Relaxed structures from a DFT study of a vacancy of Hf in free-standing monolayer 1T-HfSe2

They can include metastable forms and reference structures, such as a clean host or a free molecule. Learned potentials proposed many of the starting structures, and made any amorphous part.

A slab (Hf35Se72, charge +2), relaxed in r2SCAN+rVV10:
107
Lattice="22.5286 0 0 -11.2643 19.5103 0 0 0 19" pbc="T T F"
Se 1.999 1.015 7.625
Se -0.123 4.434 7.686
Se 3.841 4.377 7.69
Se 5.718 1.052 7.835
Se 18.627 4.392 7.844
Se 1.911 7.641 7.775
Se -1.939 7.651 7.808
Se 0.018 10.889 7.837
Se 7.544 4.321 7.903
Se 5.672 7.6 7.882
Se 16.824 7.615 7.901
Se -3.792 10.871 7.882
Se 3.812 10.878 7.897
Se -1.868 14.122 7.9
Se 1.934 14.135 7.928
Se -3.77 17.337 7.938
Se 9.42 1.063 7.973
Se 13.216 1.069 8.023
Se 11.274 4.315 7.988
Se 15.001 4.317 7.994
Se 9.405 7.58 7.982
Se 13.116 7.579 7.996
Se 7.56 10.844 7.998
Se 14.966 10.834 7.974
Se -5.68 14.078 7.964
Se 5.731 14.131 8.037
Se -7.706 17.162 8.049
Se 0.044 17.361 7.964
Se 3.862 17.374 8.031
Se 17.038 1.047 8.071
Se 11.259 10.845 8.077
Se 9.454 14.148 8.212
Se 13.079 14.102 8.159
Se 7.778 17.343 8.254
Se 21.024 1.128 8.458
Hf 1.883 3.196 8.986
Hf 3.724 0.05 9.212
Hf 0.03 6.553 9.27
Hf 5.618 3.247 9.375
Hf -2.018 3.573 9.377
Hf 3.723 6.471 9.358
Hf -3.802 6.63 9.41
Hf -1.854 9.793 9.376
Hf 1.885 9.774 9.386
Hf -3.732 13.017 9.449
Hf 0.017 13.021 9.435
Hf 11.257 0.004 9.549
Hf 9.381 3.23 9.52
Hf 7.491 6.473 9.481
Hf 14.989 6.503 9.535
Hf 5.612 9.7 9.484
Hf -5.63 9.768 9.474
Hf 3.766 13.002 9.49
Hf -5.592 16.271 9.486
Hf -1.852 16.263 9.487
Hf 1.896 16.263 9.524
Hf -3.781 19.508 9.527
Hf 15.027 0.022 9.618
Hf 13.137 3.25 9.569
Hf 16.877 3.301 9.578
Hf 11.243 6.465 9.558
Hf 9.385 9.688 9.597
Hf 13.131 9.701 9.595
Hf 7.493 12.888 9.604
Hf 15.059 12.915 9.554
Hf 5.637 16.267 9.591
Hf 18.772 0.072 9.728
Hf 11.275 12.895 9.75
Se 11.432 18.277 9.701
Hf -9.233 16.021 9.904
Hf 9.272 16.016 10.005
Se -0.206 1.932 10.355
Se 3.579 2.18 10.795
Se 1.819 5.288 10.77
Se 0.012 8.67 10.907
Se 7.422 2.18 11.024
Se 5.552 5.373 10.958
Se -1.84 5.558 10.966
Se 3.709 8.619 10.963
Se -3.716 8.713 10.998
Se -1.851 11.924 10.984
Se 1.878 11.908 10.996
Se -3.742 15.173 11.037
Se 0.015 15.163 11.042
Se -5.719 18.46 10.987
Se 11.243 2.16 11.105
Se 15.036 2.19 11.137
Se 18.817 2.322 11.113
Se 9.344 5.392 11.079
Se 13.147 5.415 11.115
Se 16.938 5.487 11.055
Se 7.454 8.61 11.077
Se 11.26 8.618 11.144
Se 15.067 8.66 11.088
Se -5.571 11.906 11.07
Se 5.593 11.873 11.094
Se 3.776 15.166 11.096
Se -1.879 18.413 11.068
Se 1.913 18.415 11.113
Se 9.343 11.824 11.21
Se 13.219 11.84 11.191
Se -9.245 18.38 11.186
Se 5.713 18.437 11.222
Se -7.344 15.071 11.257
Se 7.397 15.061 11.343
Se 9.592 18.335 11.296
Se 11.319 15.024 11.375

A slab (Hf35Se72, charge +2), relaxed in r2SCAN+rVV10:
107
Lattice="22.5286 0 0 -11.2643 19.5103 0 0 0 19" pbc="T T F"
Se 2.043 1.112 7.633
Se 5.875 1.173 7.846
Se -0.132 4.479 7.846
Se 3.878 4.438 7.858
Se 18.611 4.415 8.046
Se 1.894 7.66 8.002
Se 11.225 17.118 8.015
Se 7.59 4.349 8.104
Se 5.673 7.598 8.104
Se 16.822 7.616 8.148
Se -1.949 7.668 8.05
Se -3.799 10.872 8.133
Se -0.003 10.893 8.094
Se 3.776 10.87 8.123
Se 13.095 13.893 8.091
Se -5.676 14.076 8.139
Se -1.88 14.114 8.13
Se -7.665 17.27 8.123
Se -3.748 17.337 8.106
Se 9.464 1.087 8.167
Se 13.219 1.078 8.244
Se 17.018 1.067 8.247
Se 11.294 4.315 8.226
Se 15 4.321 8.231
Se 9.409 7.542 8.19
Se 13.126 7.547 8.223
Se 11.254 10.728 8.192
Se 7.521 10.786 8.169
Se 14.981 10.805 8.179
Se 9.38 13.964 8.154
Se 1.898 14.125 8.159
Se 5.658 14.106 8.177
Se 0.037 17.363 8.186
Se 3.811 17.376 8.221
Se 7.597 17.393 8.244
Se 21.073 1.14 8.589
Hf 3.923 0.195 9.079
Hf 1.893 3.222 9.076
Hf 5.659 3.32 9.541
Hf -2.014 3.563 9.524
Hf 0.02 6.555 9.498
Hf 3.71 6.492 9.565
Hf -1.868 9.8 9.636
Hf 1.868 9.777 9.636
Hf 13.097 15.927 9.597
Hf -5.653 16.289 9.637
Hf 7.498 6.497 9.708
Hf -3.799 6.626 9.651
Hf 5.597 9.715 9.693
Hf -5.637 9.77 9.719
Hf 7.466 12.912 9.722
Hf 15.053 12.925 9.738
Hf -3.752 13.036 9.68
Hf 0.001 13.029 9.693
Hf 3.745 13.001 9.712
Hf 9.336 16.042 9.731
Hf 5.651 16.246 9.739
Hf -1.873 16.261 9.692
Hf 1.898 16.259 9.745
Hf -3.715 19.502 9.674
Hf 15.054 0.003 9.812
Hf 18.82 0.047 9.828
Hf 9.403 3.236 9.755
Hf 13.153 3.246 9.813
Hf 16.888 3.284 9.795
Hf 11.255 6.463 9.8
Hf 14.999 6.495 9.784
Hf 9.361 9.676 9.768
Hf 13.135 9.688 9.792
Hf 11.227 12.833 9.755
Hf 0.026 19.507 9.764
Se 11.757 18.386 9.928
Se -0.157 1.94 10.485
Se 3.582 2.087 10.844
Se 1.823 5.247 10.944
Se -5.805 18.554 11.014
Se 7.41 2.173 11.189
Se 5.544 5.361 11.167
Se -1.832 5.515 11.169
Se 3.705 8.611 11.189
Se -3.729 8.705 11.248
Se 0.001 8.657 11.153
Se -1.884 11.942 11.232
Se 1.869 11.914 11.241
Se -7.553 15.194 11.225
Se -3.804 15.219 11.227
Se 11.249 2.15 11.336
Se 18.856 2.277 11.261
Se 9.341 5.394 11.311
Se 16.947 5.467 11.29
Se 7.455 8.621 11.292
Se 11.245 8.636 11.345
Se 15.045 8.669 11.323
Se -5.615 11.934 11.288
Se 5.604 11.881 11.276
Se 9.351 11.859 11.315
Se 13.15 11.881 11.309
Se 11.285 15.046 11.264
Se 7.51 15.101 11.308
Se -0.009 15.184 11.268
Se 3.786 15.175 11.291
Se 9.695 18.24 11.271
Se -1.906 18.43 11.266
Se 1.927 18.419 11.331
Se 15.06 2.167 11.355
Se 13.149 5.409 11.362
Se 5.782 18.422 11.367

A slab (Hf35Se72, charge +2, net moment 2 μB), relaxed in r2SCAN+rVV10:
107
Lattice="22.5286 0 0 -11.2643 19.5103 0 0 0 19" pbc="T T F"
Se 2.014 1.161 7.374
Se 5.733 1.091 7.655
Se -0.193 4.428 7.735
Se 3.812 4.417 7.657
Se -7.523 17.127 7.731
Se 7.537 4.349 7.836
Se 1.875 7.64 7.823
Se -3.707 17.311 7.821
Se 9.431 1.074 7.883
Se 18.644 4.357 7.948
Se -1.947 7.628 7.883
Se 5.646 7.627 7.883
Se 16.85 7.586 7.943
Se -3.768 10.829 7.908
Se 14.997 10.795 7.941
Se 0.015 10.87 7.894
Se 3.792 10.895 7.942
Se -5.629 14.007 7.88
Se 13.097 13.965 7.943
Se -1.84 14.085 7.893
Se 0.07 17.344 7.942
Se 13.208 1.072 8.018
Se 11.283 4.328 7.952
Se 15.021 4.31 8.029
Se 9.392 7.603 7.951
Se 13.126 7.575 7.98
Se 11.245 10.849 8.025
Se 7.534 10.899 8.016
Se 1.939 14.125 7.975
Se 5.702 14.179 8.091
Se 3.868 17.357 8.092
Se 17.065 1.024 8.225
Se 9.42 14.264 8.221
Se 7.69 17.446 8.351
Se 20.993 1.058 8.594
Se 11.414 17.65 8.592
Hf 3.67 0.005 8.925
Hf 1.841 3.173 8.927
Hf 5.583 3.221 9.265
Hf 0.017 6.52 9.347
Hf -5.607 16.262 9.342
Hf 9.356 3.229 9.441
Hf 3.72 6.471 9.368
Hf 7.476 6.485 9.441
Hf -1.854 9.776 9.445
Hf 1.893 9.767 9.445
Hf -3.724 13.014 9.443
Hf -1.858 16.264 9.444
Hf -3.798 19.494 9.366
Hf 11.265 -0.002 9.503
Hf -2.017 3.494 9.501
Hf 11.233 6.483 9.522
Hf -3.804 6.587 9.501
Hf -5.632 9.753 9.498
Hf 5.632 9.753 9.502
Hf -7.46 12.92 9.496
Hf 0.031 13.023 9.48
Hf -9.246 16.013 9.495
Hf 15.063 0.013 9.637
Hf 13.122 3.243 9.559
Hf 14.988 6.493 9.553
Hf 9.372 9.74 9.556
Hf 13.119 9.731 9.551
Hf 3.789 13.021 9.564
Hf 7.544 13.036 9.634
Hf 1.908 16.278 9.565
Hf 16.872 3.245 9.655
Hf 11.247 12.987 9.65
Hf 5.682 16.285 9.738
Hf 9.424 16.334 10.072
Hf 7.595 19.503 10.075
Se -0.149 1.858 10.407
Se -9.728 18.448 10.405
Se 3.574 2.061 10.65
Se 1.843 5.242 10.777
Se -5.802 18.482 10.775
Se 7.396 2.149 10.912
Se 5.561 5.327 10.912
Se 9.326 5.383 11.029
Se 3.73 8.607 10.986
Se 0.018 8.656 10.973
Se -1.863 11.93 11.018
Se -7.38 15.149 11.049
Se -3.758 15.195 10.97
Se -1.945 18.434 10.986
Se 11.196 2.163 11.063
Se 13.107 5.423 11.107
Se -1.833 5.542 11.054
Se 16.894 5.5 11.117
Se 7.474 8.612 11.061
Se 11.251 8.637 11.105
Se -3.733 8.712 11.055
Se 15.033 8.678 11.088
Se -5.585 11.92 11.053
Se 1.872 11.903 11.052
Se 5.619 11.88 11.12
Se 13.212 11.878 11.113
Se -0.019 15.177 11.051
Se 1.834 18.433 11.122
Se 14.973 2.197 11.181
Se 9.391 11.867 11.177
Se 3.728 15.157 11.169
Se 18.788 2.381 11.266
Se 7.454 15.09 11.344
Se 11.459 15.078 11.262
Se 5.533 18.416 11.346
Se 9.251 18.345 11.626

A slab (Hf35Se72, charge +2), relaxed in r2SCAN+rVV10:
107
Lattice="22.5286 0 0 -11.2643 19.5103 0 0 0 19" pbc="T T F"
Se 2.029 1.178 7.436
Se 5.725 1.109 7.71
Se 3.82 4.41 7.713
Se -0.166 4.428 7.767
Se 1.881 7.63 7.846
Se -7.516 17.157 7.765
Se -3.718 17.329 7.843
Se 9.414 1.085 7.904
Se 7.527 4.349 7.879
Se 18.657 4.361 7.934
Se -1.937 7.627 7.894
Se 5.643 7.614 7.906
Se 16.854 7.591 7.94
Se -3.767 10.834 7.914
Se 14.998 10.805 7.939
Se 0.013 10.866 7.894
Se 3.787 10.882 7.93
Se -5.631 14.023 7.893
Se 13.102 13.982 7.933
Se -1.849 14.092 7.893
Se 1.927 14.122 7.947
Se 0.051 17.354 7.929
Se 13.191 1.084 7.997
Se 11.272 4.333 7.959
Se 15.017 4.32 8.013
Se 9.386 7.599 7.959
Se 13.123 7.58 7.977
Se 11.247 10.848 8.012
Se 7.531 10.885 7.997
Se 5.697 14.167 8.037
Se 3.85 17.366 8.038
Se 17.053 1.04 8.176
Se 9.424 14.251 8.172
Se 7.685 17.449 8.278
Se 21.012 1.067 8.579
Se 11.427 17.663 8.572
Hf 3.683 0.012 8.996
Hf 1.849 3.189 9.001
Hf 5.586 3.228 9.339
Hf 0.019 6.53 9.371
Hf 3.72 6.478 9.411
Hf -1.855 9.78 9.448
Hf 1.892 9.773 9.449
Hf -3.725 13.018 9.447
Hf -5.603 16.267 9.367
Hf -1.857 16.267 9.447
Hf -3.797 19.498 9.407
Hf 11.262 0.002 9.498
Hf 9.355 3.234 9.47
Hf 13.117 3.247 9.549
Hf -2.021 3.499 9.499
Hf 7.476 6.489 9.471
Hf 11.231 6.487 9.527
Hf 14.984 6.496 9.549
Hf -3.805 6.589 9.498
Hf 9.368 9.74 9.549
Hf 13.115 9.734 9.548
Hf -5.634 9.757 9.498
Hf 5.63 9.757 9.499
Hf -7.463 12.925 9.498
Hf 0.029 13.027 9.469
Hf 3.784 13.025 9.527
Hf -9.248 16.015 9.5
Hf 1.905 16.28 9.527
Hf 15.057 0.016 9.59
Hf 16.862 3.247 9.63
Hf 7.54 13.036 9.588
Hf 11.241 12.984 9.627
Hf 5.674 16.286 9.659
Hf 9.411 16.325 9.999
Hf 7.577 19.502 10.003
Se -0.168 1.85 10.427
Se -9.753 18.446 10.42
Se 3.575 2.065 10.721
Se 1.835 5.263 10.827
Se -5.792 18.473 10.822
Se 7.41 2.148 10.96
Se 5.563 5.347 10.961
Se 3.729 8.629 11.002
Se 0.012 8.666 10.986
Se -1.864 11.935 11.019
Se 1.874 11.915 11.039
Se -3.756 15.193 10.983
Se -0.012 15.181 11.038
Se -1.931 18.43 10.999
Se 11.209 2.16 11.067
Se 9.334 5.392 11.05
Se 13.11 5.422 11.103
Se -1.843 5.533 11.065
Se 16.89 5.492 11.104
Se 7.473 8.632 11.068
Se 11.247 8.647 11.103
Se -3.738 8.709 11.057
Se 15.028 8.68 11.082
Se -5.594 11.923 11.056
Se 5.617 11.9 11.093
Se 13.198 11.887 11.103
Se -7.396 15.153 11.064
Se 3.732 15.165 11.119
Se 1.846 18.429 11.093
Se 14.977 2.185 11.154
Se 18.775 2.358 11.233
Se 9.379 11.883 11.152
Se 11.426 15.085 11.232
Se 7.44 15.104 11.286
Se 5.534 18.405 11.288
Se 9.23 18.336 11.564

A slab (Hf35Se72), relaxed in r2SCAN+rVV10:
107
Lattice="22.5286 0 0 -11.2643 19.5103 0 0 0 19" pbc="T T F"
Se 2.006 1.163 7.328
Se 5.74 1.089 7.64
Se 3.809 4.432 7.642
Se -0.205 4.436 7.723
Se -7.529 17.119 7.722
Se 7.533 4.354 7.824
Se 1.874 7.651 7.825
Se -3.705 17.313 7.822
Se 9.43 1.074 7.881
Se 11.28 4.334 7.943
Se 18.638 4.355 7.949
Se -1.951 7.631 7.886
Se 5.642 7.636 7.884
Se 9.389 7.608 7.946
Se 16.847 7.589 7.946
Se -3.771 10.833 7.915
Se 14.992 10.801 7.947
Se 0.017 10.876 7.903
Se -5.635 14.009 7.886
Se -1.839 14.091 7.902
Se 0.07 17.345 7.948
Se 13.211 1.073 8.015
Se 15.023 4.315 8.03
Se 13.128 7.584 7.982
Se 3.789 10.903 7.952
Se 7.532 10.909 8.02
Se 11.245 10.858 8.033
Se 13.087 13.968 7.95
Se 1.938 14.128 7.989
Se 5.702 14.192 8.107
Se 3.875 17.356 8.104
Se 17.079 1.023 8.243
Se 9.422 14.285 8.247
Se 7.703 17.457 8.389
Se 20.977 1.058 8.608
Se 11.4 17.642 8.608
Hf 3.661 0.014 8.879
Hf 1.84 3.169 8.881
Hf 5.582 3.226 9.243
Hf 0.018 6.524 9.34
Hf -5.609 16.269 9.338
Hf 9.354 3.229 9.429
Hf 3.714 6.474 9.366
Hf 7.471 6.492 9.431
Hf -1.852 9.783 9.443
Hf -3.721 13.02 9.443
Hf -3.804 19.496 9.363
Hf 11.262 0.002 9.498
Hf 13.121 3.247 9.547
Hf -2.02 3.499 9.498
Hf 11.227 6.485 9.513
Hf -3.808 6.594 9.499
Hf -5.634 9.758 9.5
Hf 1.891 9.771 9.455
Hf 5.63 9.757 9.504
Hf -7.461 12.921 9.5
Hf 0.034 13.03 9.489
Hf -9.248 16.015 9.498
Hf -1.86 16.268 9.451
Hf 15.064 0.02 9.633
Hf 14.981 6.495 9.557
Hf 9.369 9.745 9.551
Hf 13.113 9.732 9.559
Hf 3.79 13.023 9.574
Hf 7.546 13.041 9.639
Hf 1.906 16.286 9.571
Hf 16.87 3.246 9.659
Hf 11.243 12.992 9.663
Hf 5.678 16.289 9.758
Hf 9.421 16.347 10.121
Hf 7.6 19.501 10.118
Se -0.143 1.87 10.387
Se -9.719 18.457 10.385
Se 3.556 2.056 10.611
Se 1.837 5.23 10.756
Se -5.819 18.492 10.754
Se 7.386 2.157 10.895
Se 5.558 5.322 10.897
Se 11.191 2.17 11.05
Se 9.323 5.385 11.013
Se -1.828 5.545 11.049
Se 3.728 8.605 10.986
Se 0.014 8.657 10.97
Se -1.869 11.932 11.019
Se -7.378 15.161 11.048
Se -3.763 15.2 10.968
Se -1.95 18.442 10.982
Se 13.101 5.423 11.097
Se 16.895 5.504 11.113
Se 7.472 8.611 11.054
Se 11.245 8.638 11.1
Se -3.733 8.713 11.053
Se 15.032 8.681 11.085
Se -5.587 11.926 11.053
Se 1.87 11.908 11.059
Se 5.618 11.88 11.122
Se 13.212 11.884 11.115
Se -0.02 15.182 11.056
Se 1.83 18.442 11.117
Se 14.965 2.202 11.175
Se 9.387 11.865 11.179
Se 3.726 15.163 11.178
Se 18.789 2.396 11.275
Se 11.467 15.081 11.277
Se 7.451 15.084 11.361
Se 5.52 18.428 11.358
Se 9.253 18.355 11.672

A slab (Hf35Se72), relaxed in r2SCAN+rVV10:
107
Lattice="22.5286 0 0 -11.2643 19.5103 0 0 0 19" pbc="T T F"
Se -3.753 10.846 7.848
Se 0.001 10.848 7.847
Se 3.755 10.846 7.849
Se 5.644 1.078 7.924
Se 9.376 1.076 7.925
Se 13.152 1.076 7.923
Se 16.884 1.078 7.919
Se 0.001 4.309 7.941
Se 3.726 4.307 7.913
Se 7.504 4.323 7.89
Se 11.264 4.326 7.886
Se 15.025 4.323 7.886
Se 18.804 4.307 7.909
Se -1.861 7.579 7.868
Se 1.863 7.579 7.869
Se 5.634 7.59 7.856
Se 9.39 7.594 7.867
Se 13.138 7.594 7.866
Se 16.895 7.59 7.854
Se 7.528 10.855 7.857
Se 11.265 10.882 7.898
Se 15.002 10.856 7.857
Se -5.646 14.12 7.893
Se -1.878 14.12 7.866
Se 1.879 14.12 7.865
Se 5.648 14.119 7.891
Se -3.769 17.375 7.909
Se 0 17.363 7.897
Se 3.769 17.375 7.905
Se 1.857 1.031 8.028
Se 20.672 1.032 8.026
Se 9.418 14.2 7.991
Se 13.113 14.2 7.993
Se -7.62 17.299 8.003
Se 7.622 17.3 7.998
Hf 3.724 0.068 9.443
Hf 18.804 0.068 9.438
Hf -3.718 6.458 9.413
Hf 3.719 6.458 9.416
Hf 7.499 6.502 9.417
Hf 11.264 6.49 9.422
Hf 15.03 6.502 9.414
Hf -5.602 9.718 9.404
Hf -1.873 9.743 9.408
Hf 1.874 9.743 9.409
Hf 5.604 9.719 9.405
Hf 9.392 9.741 9.432
Hf 13.138 9.741 9.432
Hf 7.482 12.945 9.413
Hf 15.049 12.943 9.415
Hf -3.746 13.007 9.403
Hf 0.001 12.995 9.405
Hf 3.748 13.008 9.402
Hf 1.863 16.27 9.45
Hf 7.492 0.03 9.525
Hf 11.265 0.023 9.479
Hf 15.037 0.03 9.521
Hf 5.597 3.272 9.456
Hf 9.377 3.256 9.453
Hf 13.152 3.256 9.451
Hf 16.932 3.272 9.451
Hf 0.001 6.479 9.467
Hf 11.265 13 9.509
Hf -5.577 16.302 9.455
Hf -1.861 16.27 9.452
Hf 5.579 16.303 9.451
Hf -1.799 3.182 9.566
Hf 1.8 3.181 9.567
Se 11.261 18.803 9.617
Hf -9.211 16.158 9.749
Hf 9.215 16.162 9.744
Se 7.511 2.199 11.033
Se 11.266 2.188 11.018
Se 15.019 2.198 11.029
Se 5.631 5.443 10.992
Se 9.385 5.441 10.988
Se 13.145 5.44 10.986
Se 16.899 5.442 10.988
Se -1.899 5.487 11.03
Se 1.899 5.487 11.031
Se -3.758 8.694 10.967
Se 0 8.702 10.98
Se 3.759 8.695 10.969
Se 7.5 8.677 10.971
Se 11.265 8.674 10.985
Se 15.03 8.676 10.969
Se -5.625 11.926 10.973
Se -1.876 11.929 10.962
Se 1.877 11.93 10.962
Se 5.627 11.928 10.972
Se 9.362 11.907 11.008
Se 13.167 11.906 11.009
Se -3.747 15.162 10.996
Se 0.001 15.164 10.993
Se 3.75 15.163 10.994
Se -5.641 18.417 11.047
Se -1.869 18.418 11.027
Se 1.871 18.418 11.025
Se 5.642 18.418 11.043
Se 3.787 2.167 11.066
Se 18.741 2.167 11.063
Se -7.406 15.113 11.134
Se 7.409 15.116 11.13
Se 11.264 15.166 11.096
Se -0.001 2.339 11.151
Se -9.375 18.392 11.153
Se 9.371 18.393 11.153

A slab (Hf35Se72), relaxed in r2SCAN+rVV10:
107
Lattice="22.5286 0 0 -11.2643 19.5103 0 0 0 19" pbc="T T F"
Se 1.993 1.219 7.507
Se 5.736 1.108 7.705
Se -0.114 4.378 7.802
Se 3.793 4.403 7.75
Se -7.536 17.194 7.772
Se -3.723 17.331 7.843
Se 9.43 1.082 7.887
Se 11.296 4.344 7.94
Se 7.553 4.364 7.855
Se -1.911 7.604 7.906
Se 1.865 7.618 7.87
Se 5.652 7.621 7.906
Se 16.872 7.597 7.946
Se -3.761 10.829 7.923
Se 14.992 10.832 7.948
Se 0.003 10.851 7.92
Se -5.642 14.037 7.897
Se 13.078 14.039 7.947
Se -1.857 14.086 7.906
Se 0.047 17.342 7.933
Se 13.2 1.076 7.987
Se 15.038 4.323 7.99
Se 18.713 4.343 7.964
Se 9.398 7.614 7.954
Se 13.139 7.595 7.97
Se 3.773 10.87 7.955
Se 7.523 10.88 8.006
Se 11.248 10.866 8.017
Se 1.914 14.102 7.97
Se 16.983 1.042 8.105
Se 20.535 1.056 8.098
Se 5.665 14.144 8.06
Se 3.831 17.345 8.053
Se 9.405 14.236 8.168
Se 7.625 17.34 8.236
Se 11.379 17.776 8.578
Hf 3.649 0.069 8.999
Hf 1.821 3.183 9.174
Hf 5.594 3.243 9.305
Hf 7.464 0 9.401
Hf 9.371 3.24 9.439
Hf -0.014 6.48 9.42
Hf 3.726 6.474 9.39
Hf -5.628 16.299 9.37
Hf -1.871 16.266 9.449
Hf 11.262 0.006 9.486
Hf -1.834 3.175 9.503
Hf 13.149 3.244 9.528
Hf -3.732 6.463 9.501
Hf 7.492 6.496 9.462
Hf 11.256 6.493 9.511
Hf 15.018 6.502 9.522
Hf -5.611 9.718 9.499
Hf 1.879 9.745 9.471
Hf -1.877 9.756 9.478
Hf 5.627 9.76 9.512
Hf 13.125 9.757 9.543
Hf -7.473 12.943 9.499
Hf -3.749 13.022 9.455
Hf 0.012 13.008 9.488
Hf -9.29 16.092 9.497
Hf 1.892 16.27 9.538
Hf 15.059 0.009 9.608
Hf 16.923 3.25 9.584
Hf 9.377 9.753 9.55
Hf 3.771 13.014 9.56
Hf 7.531 13.046 9.595
Hf 11.228 13.023 9.626
Hf 5.658 16.286 9.693
Hf 18.863 0.011 9.829
Hf 9.38 16.381 9.996
Se -9.82 18.544 10.417
Se 3.697 2.063 10.762
Se -5.767 18.483 10.827
Se 7.445 2.165 10.937
Se 0.083 2.262 10.909
Se 1.872 5.325 10.896
Se 5.59 5.354 10.946
Se 11.227 2.167 11.044
Se 9.358 5.392 11.029
Se -1.856 5.477 11.039
Se 0.001 8.649 11.011
Se 3.732 8.616 11.012
Se -5.614 11.943 11.05
Se -1.884 11.929 11.029
Se -7.434 15.203 11.048
Se -3.772 15.202 10.981
Se -0.03 15.177 11.046
Se -1.921 18.435 10.991
Se 14.997 2.192 11.131
Se 13.129 5.422 11.079
Se 16.898 5.457 11.095
Se 7.485 8.63 11.066
Se -3.753 8.697 11.053
Se 11.258 8.651 11.093
Se 15.03 8.672 11.076
Se 1.854 11.899 11.059
Se 5.612 11.884 11.11
Se 13.192 11.905 11.101
Se 3.706 15.15 11.144
Se 1.837 18.426 11.092
Se 18.792 2.285 11.201
Se 9.38 11.89 11.154
Se 11.407 15.124 11.224
Se 5.553 18.425 11.249
Se 7.436 15.094 11.291
Se 9.212 18.386 11.493

A slab (Hf35Se72, charge +1, net moment 1 μB), relaxed in r2SCAN+rVV10:
107
Lattice="22.5286 0 0 -11.2643 19.5103 0 0 0 19" pbc="T T F"
Se 2.019 1.163 7.36
Se 5.737 1.096 7.658
Se -0.193 4.424 7.729
Se 3.82 4.417 7.659
Se -7.528 17.127 7.733
Se 7.539 4.35 7.845
Se 1.881 7.637 7.815
Se -3.709 17.316 7.816
Se 9.431 1.079 7.886
Se 18.644 4.351 7.947
Se -1.95 7.622 7.876
Se 5.651 7.624 7.887
Se 16.846 7.583 7.948
Se -3.774 10.826 7.902
Se 14.991 10.796 7.95
Se 0.018 10.868 7.88
Se 3.797 10.892 7.933
Se -5.637 14.007 7.879
Se -1.842 14.088 7.88
Se 0.069 17.349 7.933
Se 13.209 1.078 8.017
Se 11.285 4.333 7.961
Se 15.023 4.314 8.039
Se 9.396 7.603 7.962
Se 13.128 7.578 7.996
Se 11.25 10.85 8.04
Se 7.54 10.896 8.018
Se 13.093 13.968 7.952
Se 1.941 14.125 7.96
Se 5.708 14.178 8.08
Se 3.87 17.361 8.08
Se 17.07 1.028 8.229
Se 9.428 14.263 8.229
Se 7.701 17.451 8.355
Se 20.989 1.054 8.601
Se 11.411 17.646 8.603
Hf 3.674 0.007 8.917
Hf 1.844 3.173 8.915
Hf 5.585 3.222 9.274
Hf 0.022 6.523 9.333
Hf -5.602 16.263 9.335
Hf 9.356 3.228 9.448
Hf 3.721 6.471 9.369
Hf 7.476 6.485 9.448
Hf -1.851 9.777 9.427
Hf 1.896 9.769 9.433
Hf -3.72 13.015 9.429
Hf -1.855 16.264 9.433
Hf -3.797 19.494 9.368
Hf -2.019 3.496 9.497
Hf 11.231 6.482 9.534
Hf -3.804 6.587 9.497
Hf -5.632 9.753 9.498
Hf 5.633 9.753 9.498
Hf -7.459 12.919 9.502
Hf 0.034 13.024 9.461
Hf 3.79 13.021 9.548
Hf -9.245 16.011 9.503
Hf 1.909 16.278 9.547
Hf 0.001 19.508 9.497
Hf 15.063 0.012 9.628
Hf 13.12 3.242 9.563
Hf 14.985 6.491 9.568
Hf 9.37 9.737 9.564
Hf 13.116 9.729 9.57
Hf 7.545 13.034 9.627
Hf 16.868 3.243 9.663
Hf 11.243 12.983 9.665
Hf 5.681 16.284 9.721
Hf 9.421 16.332 10.083
Hf 7.591 19.5 10.082
Se -0.145 1.861 10.4
Se -9.723 18.452 10.401
Se 3.565 2.056 10.643
Se 1.837 5.242 10.768
Se -5.803 18.478 10.768
Se 7.395 2.145 10.915
Se 5.557 5.327 10.916
Se 9.324 5.381 11.035
Se -1.828 5.539 11.047
Se 3.725 8.609 10.979
Se -3.726 8.711 11.047
Se 0.015 8.656 10.957
Se -5.58 11.922 11.049
Se -1.863 11.928 11
Se 1.869 11.903 11.034
Se -3.757 15.192 10.958
Se -0.019 15.173 11.034
Se -1.943 18.428 10.978
Se 11.197 2.157 11.063
Se 13.107 5.418 11.116
Se 16.901 5.499 11.119
Se 7.468 8.613 11.064
Se 11.247 8.637 11.117
Se 15.039 8.679 11.095
Se 5.613 11.882 11.11
Se 13.215 11.883 11.122
Se -7.378 15.154 11.052
Se 1.834 18.427 11.109
Se 14.973 2.19 11.181
Se 9.384 11.868 11.182
Se 3.726 15.156 11.151
Se 18.792 2.379 11.267
Se 7.444 15.089 11.338
Se 11.457 15.081 11.27
Se 5.527 18.409 11.339
Se 9.243 18.34 11.64
